Relaxed surfaces of CsTa14Si14N35 (P-6)

Miller indices refer to the conventional cell with roughly a = 7.8 Å, c = 15.8 Å. A slab's termination, or an adsorbate's site, needn't be the most stable one. Unless it was free, the lattice is the bulk crystal's, which may come from another functional.

A (10-10) slab (2 Cs, 70 N, 28 Si and 28 Ta atoms, net moment 5.5 μB), relaxed in r2SCAN with the first 46 atoms held:
128
Lattice="7.7895 0 0 0 15.8627 0 0 0 29.8718" pbc="T T F"
N 0 4.924 12.687
N 0 10.938 12.687
Ta 6.122 1.432 13.007
Ta 6.122 14.431 13.007
N 4.452 0 13.329
N 4.451 2.686 13.331
Si 4.453 4.397 13.325
Si 4.453 11.465 13.325
N 4.451 13.177 13.331
N 2.786 4.932 13.656
N 2.786 10.931 13.656
Ta 1.111 1.432 13.971
Ta 1.111 14.431 13.971
N 7.233 0 14.293
N 7.23 2.695 14.295
Si 7.235 4.416 14.292
Si 7.235 11.447 14.292
N 7.23 13.168 14.295
N 5.557 4.932 14.616
N 5.557 10.931 14.616
Ta 3.895 1.427 14.936
Cs 3.895 7.931 14.936
Ta 3.895 14.436 14.936
N 2.225 0 15.257
N 2.227 2.686 15.257
Si 2.22 4.397 15.258
Si 2.22 11.465 15.258
N 2.227 13.177 15.257
N 0.559 4.922 15.578
N 0.559 10.941 15.578
Ta 6.678 1.431 15.899
Ta 6.678 14.432 15.899
N 5.008 0 16.222
N 5.006 2.686 16.22
Si 5.011 4.397 16.225
Si 5.011 11.465 16.225
N 5.006 13.177 16.22
N 3.34 4.932 16.536
N 3.34 10.931 16.536
Ta 1.669 1.431 16.864
Ta 1.669 14.432 16.864
N 0 0 17.185
N 0 2.692 17.185
Si 0 4.415 17.185
Si 0 11.448 17.185
N 0 13.17 17.185
Ta 7.681 1.446 8.238
Ta 7.681 14.416 8.238
N 6.234 2.743 8.3
N 6.234 13.12 8.3
N 6.31 0 8.615
Si 5.977 4.307 8.844
Si 5.977 11.556 8.844
N 4.523 5.013 8.962
N 4.523 10.85 8.962
Ta 2.759 1.42 9.2
N 1.208 2.731 9.204
N 1.208 13.132 9.204
Ta 2.759 14.443 9.2
N 1.167 0 9.415
Si 1.131 4.479 9.494
Si 1.131 11.384 9.494
N 7.253 4.886 9.865
N 7.253 10.977 9.865
Ta 5.623 1.443 10.076
Ta 5.623 14.419 10.076
N 3.917 2.682 10.322
N 3.917 13.18 10.322
N 3.967 0 10.363
Si 3.902 4.473 10.41
Si 3.902 11.39 10.41
N 2.232 4.891 10.798
N 2.232 10.972 10.798
Ta 0.583 1.439 11.055
Ta 0.583 14.424 11.055
N 6.702 0 11.402
N 6.692 2.681 11.385
N 6.692 13.181 11.385
Si 6.666 4.422 11.46
Si 6.666 11.44 11.46
N 5.001 4.893 11.763
N 5.001 10.97 11.763
Ta 3.364 1.433 12.008
Ta 3.364 14.429 12.008
N 1.674 0 12.352
N 1.682 2.685 12.35
Si 1.67 4.415 12.383
Si 1.67 11.447 12.383
N 1.682 13.178 12.35
N 6.112 4.879 17.463
N 6.112 10.984 17.463
Ta 4.466 1.429 17.879
Ta 4.466 14.434 17.879
N 2.804 0 18.136
Si 2.76 4.428 18.106
Si 2.76 11.435 18.106
N 2.801 2.661 18.179
N 2.801 13.201 18.179
N 1.127 4.909 18.388
N 1.127 10.954 18.388
Ta 7.336 1.467 18.87
Ta 7.336 14.396 18.87
Si 5.63 4.471 19.143
Si 5.63 11.392 19.143
N 5.628 0 19.231
N 5.604 2.667 19.226
N 5.604 13.195 19.226
N 3.919 4.911 19.341
N 3.919 10.952 19.341
Ta 2.181 1.478 19.832
Ta 2.181 14.385 19.832
N 0.694 0 19.869
N 0.602 2.716 20.037
N 0.602 13.146 20.037
Si 0.495 4.502 20.088
Si 0.495 11.361 20.088
N 6.715 5.052 20.234
N 6.715 10.811 20.234
Ta 4.787 1.539 20.715
Si 3.058 4.401 20.746
Si 3.058 11.461 20.746
Ta 4.787 14.323 20.715
N 3.493 0 20.931
N 1.672 5.125 21.142
Cs 0.04 7.931 21.141
N 1.672 10.738 21.142
N 3.45 2.813 21.159
N 3.45 13.049 21.159

A (11-21) slab (3 Cs, 105 N, 42 Si and 42 Ta atoms, net moment 8.1 μB), relaxed in r2SCAN with the first 90 atoms held:
192
Lattice="13.4918 0 0 6.7459 16.3338 0 0 0 29.9607" pbc="T T F"
N 11.892 8.89 12.392
N 10.283 11.196 12.384
Si 12.203 2.147 12.456
Si 7.39 9.391 12.515
N 13.171 13.946 12.484
N 9.314 0.361 12.59
N 3.21 2.658 12.577
Ta 5.782 12.423 12.685
Ta 8.674 15.336 12.828
N 8.995 8.765 12.932
N 7.387 11.064 12.92
Si 9.317 2.034 12.996
N 10.279 13.813 13.026
N 6.425 0.22 13.127
N 13.812 2.536 13.115
Si 4.497 9.261 13.054
Ta 16.384 12.291 13.224
Ta 19.274 15.202 13.368
Si 6.424 1.884 13.529
N 6.104 8.634 13.476
N 17.989 10.933 13.464
Si 15.103 9.144 13.6
N 7.389 13.68 13.566
N 3.537 0.096 13.669
N 10.924 2.392 13.657
Ta 13.492 12.162 13.766
Ta 16.384 15.07 13.907
N 16.701 8.503 14.012
N 15.096 10.807 14.006
Si 3.531 1.768 14.078
Si 12.203 9.011 14.142
N 17.989 13.548 14.106
N 8.026 2.268 14.206
N 7.387 16.298 14.205
Ta 10.599 12.025 14.305
Ta 13.492 14.933 14.446
N 13.812 8.362 14.545
N 12.208 10.674 14.545
Si 14.135 1.635 14.621
N 15.099 13.415 14.647
N 5.146 2.136 14.744
Si 9.317 8.862 14.672
N 17.989 16.163 14.748
Ta 7.711 11.892 14.844
Ta 10.599 14.805 14.988
N 10.924 8.237 15.092
N 9.314 10.532 15.087
Si 11.243 1.501 15.159
Si 6.424 8.748 15.214
N 12.206 13.282 15.187
N 2.249 1.996 15.28
N 15.096 16.023 15.287
Ta 18.309 11.76 15.386
Ta 7.711 14.673 15.526
N 8.026 8.094 15.636
N 6.425 10.408 15.629
Si 8.357 1.351 15.697
N 9.315 13.15 15.727
N 12.85 1.861 15.823
Si 17.023 8.596 15.755
N 12.208 15.891 15.826
Ta 15.42 11.626 15.928
Cs 6.746 4.916 15.997
Ta 18.309 14.539 16.068
Si 5.457 1.218 16.239
N 5.146 7.962 16.174
N 17.029 10.267 16.166
Si 14.135 8.462 16.298
N 6.425 13.017 16.267
N 9.956 1.729 16.36
N 9.314 15.766 16.373
Ta 12.528 11.494 16.468
Ta 15.42 14.407 16.611
N 15.74 7.837 16.714
N 14.133 10.135 16.702
Si 2.571 1.105 16.778
Si 11.243 8.332 16.836
N 17.025 12.884 16.809
N 7.066 1.607 16.897
N 19.917 15.625 16.91
Ta 9.638 11.362 17.007
N 11.243 10.004 17.247
Ta 12.528 14.274 17.15
Si 13.17 0.955 17.311
N 12.85 7.706 17.258
N 14.135 12.752 17.348
N 4.178 1.464 17.439
Si 8.357 8.216 17.382
Ta 6.746 11.234 17.549
N 17.029 15.501 17.451
N 16.951 12.148 8.397
Ta 15.505 13.468 8.423
Si 17.119 10.49 8.572
N 5.044 9.712 8.702
Si 14.116 10.273 8.749
N 14.071 12.03 8.863
Ta 12.524 13.369 8.947
Ta 15.499 16.227 9.094
N 15.705 9.722 9.231
Si 11.238 10.111 9.284
N 16.84 14.713 9.319
N 11.182 11.875 9.392
Ta 9.642 13.223 9.501
Ta 12.528 16.089 9.616
N 10.219 1.068 9.674
N 14.111 14.623 9.719
N 12.848 9.593 9.757
Si 8.356 9.957 9.807
N 8.312 11.724 9.94
Ta 6.779 13.061 10.064
N 7.33 0.979 10.157
Ta 9.639 15.959 10.175
N 9.97 9.444 10.296
Si 5.459 9.869 10.31
N 11.23 14.482 10.295
Ta 17.31 12.949 10.481
Si 10.397 2.462 10.58
N 4.437 0.874 10.698
N 5.465 11.625 10.659
Ta 6.781 15.819 10.729
Si 7.368 2.6 10.829
N 7.065 9.313 10.801
N 8.337 14.341 10.848
Si 16.062 9.768 10.961
Ta 14.443 12.823 11.03
N 11.81 3.059 11.101
Ta 17.306 15.74 11.164
N 1.558 0.744 11.259
N 16.051 11.481 11.288
N 18.904 14.219 11.345
Si 4.487 2.505 11.377
N 4.174 9.19 11.354
N 8.967 2.872 11.501
Si 13.172 9.654 11.476
Ta 11.561 12.679 11.59
Ta 14.445 15.618 11.718
N 13.166 11.35 11.825
Si 1.596 2.388 11.915
N 14.767 9.048 11.883
N 16.042 14.081 11.942
N 12.215 0.472 11.955
Si 10.288 9.502 12.015
N 6.102 2.745 12.05
Ta 8.67 12.537 12.139
Ta 11.563 15.482 12.274
Cs 12.432 5.185 15.1
N 9.937 7.642 17.611
N 8.33 9.98 17.725
Ta 9.579 14.164 17.763
Si 10.287 0.873 17.868
N 1.274 1.338 17.887
N 11.198 12.6 17.949
Si 5.433 8.049 17.96
N 14.127 15.327 18.018
N 7.027 7.442 18.116
Ta 17.328 10.993 18.224
N 8.294 12.6 18.184
N 5.447 9.825 18.271
Si 7.403 0.728 18.372
N 11.875 1.209 18.429
Si 16.146 7.836 18.496
Ta 6.775 14.104 18.454
N 11.207 15.181 18.631
N 4.189 7.249 18.722
Ta 14.499 10.917 18.708
N 5.396 12.481 18.719
Si 13.518 7.874 18.842
N 16.048 9.606 18.837
Si 4.411 0.619 18.994
N 8.983 1.081 18.977
Ta 17.314 13.929 18.95
N 8.344 15.141 19.043
Ta 11.789 10.723 19.123
N 14.833 7.037 19.246
N 15.98 12.284 19.315
Ta 14.493 13.759 19.416
Si 1.624 0.558 19.533
N 6.075 0.941 19.511
N 13.065 9.361 19.479
N 18.927 14.999 19.605
N 13.042 12.111 19.901
Ta 11.797 13.705 19.898
Si 12.274 0.409 20.008
N 3.175 0.988 20.006
Cs 2.864 4.344 19.963
N 16.038 14.882 20.141
N 13.786 0.863 20.487
Si 9.302 0.27 20.58
N 13.043 14.788 20.818
Si 6.713 0.093 20.87
N 10.913 0.637 21.035
N 8.033 0.643 21.6

A (10-11) slab (2 Cs, 70 N, 28 Si and 28 Ta atoms, net moment 5.5 μB), relaxed in r2SCAN with the first 75 atoms held:
128
Lattice="7.7895 0 0 3.8948 17.2375 0 0 0 31.8559" pbc="T T F"
N 9.461 10.482 12.405
Si 5.011 0.902 12.521
Si 4.453 8.541 12.619
Ta 3.338 11.772 12.601
N 6.677 13.34 12.571
Cs 3.895 4.659 12.718
N 2.786 7.92 12.714
N 3.895 16.195 12.737
Ta 8.346 14.783 12.837
N 3.34 1.272 13.017
N 4.451 10.114 13.295
Si 7.79 0.542 13.411
Si 7.235 8.146 13.502
Ta 6.122 11.395 13.487
N 9.458 12.963 13.458
N 5.557 7.544 13.598
N 6.677 15.822 13.622
Ta 3.338 14.406 13.721
N 6.118 0.885 13.904
N 7.23 9.728 14.178
Si 2.782 0.166 14.301
N 4.452 12.586 14.343
Si 2.22 7.785 14.398
Ta 8.9 11.018 14.374
N 8.349 7.177 14.487
N 9.461 15.442 14.514
Ta 6.122 14.03 14.608
N 1.112 0.506 14.795
N 2.227 9.36 15.066
N 7.233 12.209 15.23
Si 9.456 17.028 15.184
Si 5.011 7.407 15.288
Ta 3.895 10.645 15.264
N 3.34 6.793 15.365
N 4.451 15.057 15.397
Ta 8.9 13.652 15.495
N 3.895 0.131 15.68
N 5.006 8.984 15.953
Ta 6.678 10.264 16.149
N 10.014 11.832 16.118
Si 4.453 16.634 16.061
Si 7.79 7.015 16.164
N 6.118 6.423 16.259
N 7.23 14.688 16.287
Ta 3.895 13.27 16.381
N 10.576 16.997 16.574
N 7.79 8.6 16.838
Ta 9.458 9.886 17.037
N 5.008 11.454 17.006
Si 7.235 16.273 16.958
Si 2.782 6.635 17.053
N 8.901 6.044 17.15
N 10.017 14.303 17.169
Ta 6.678 12.897 17.269
N 5.557 16.621 17.458
N 2.783 8.222 17.721
Si 10.01 15.878 17.84
Si 5.562 6.26 17.936
Ta 4.451 9.508 17.924
N 7.79 11.077 17.892
N 3.895 5.666 18.034
N 5.006 13.927 18.055
Ta 9.458 12.52 18.157
N 8.349 16.236 18.339
N 5.567 7.842 18.613
Si 5.011 15.5 18.729
Si 8.348 5.901 18.827
Ta 7.233 9.132 18.809
N 2.783 10.7 18.779
Cs 7.79 2.019 18.926
N 6.681 5.28 18.922
N 7.79 13.555 18.945
Ta 4.451 12.143 19.045
N 11.13 15.87 19.225
N 8.345 7.474 19.503
N 4.527 9.66 8.372
Si 5.976 10.369 8.548
N 6.217 12.022 8.669
Si 8.92 9.95 9.07
Ta 7.69 13.236 9.105
N 7.253 9.425 9.255
N 8.991 11.662 9.495
Si 3.901 9.605 9.916
Ta 10.536 12.881 10.009
N 6.286 14.403 10.004
N 2.233 9.055 10.106
Ta 7.693 15.842 10.211
N 3.908 11.279 10.542
Ta 5.607 12.517 10.794
N 8.943 14.103 10.763
N 6.204 17.009 10.767
Si 6.671 9.234 10.905
N 5.005 8.677 10.991
Ta 10.551 15.481 11.124
N 6.685 10.865 11.511
N 3.953 13.729 11.64
N 8.971 16.664 11.631
Ta 8.362 12.141 11.694
Si 9.461 8.889 11.751
Si 2.044 1.002 11.859
N 7.799 8.292 11.851
Ta 5.601 15.169 11.92
N 0.594 1.615 12.253
Si 3.051 5.623 19.525
N 1.652 4.83 19.592
Si 7.783 15.168 19.637
Ta 2.138 8.694 19.74
N 5.609 10.282 19.736
N 10.581 13.14 19.837
Ta 7.333 11.783 20.029
N 6.106 15.466 20.056
N 8.453 10.039 20.347
N 3.428 6.969 20.458
Ta 4.772 8.302 20.501
Si 10.54 14.798 20.479
N 5.587 12.738 20.779
Ta 9.975 11.401 20.901
N 8.911 15.129 20.927
N 3.492 9.616 21.313
Si 5.62 14.431 21.439
N 8.39 12.465 21.565
Ta 4.792 11.131 21.723
N 3.915 14.747 21.789
Si 8.283 14.11 22.36
N 3.449 12.11 22.616
N 6.693 14.473 22.665
Si 10.854 13.739 22.9
N 9.467 14.204 23.545
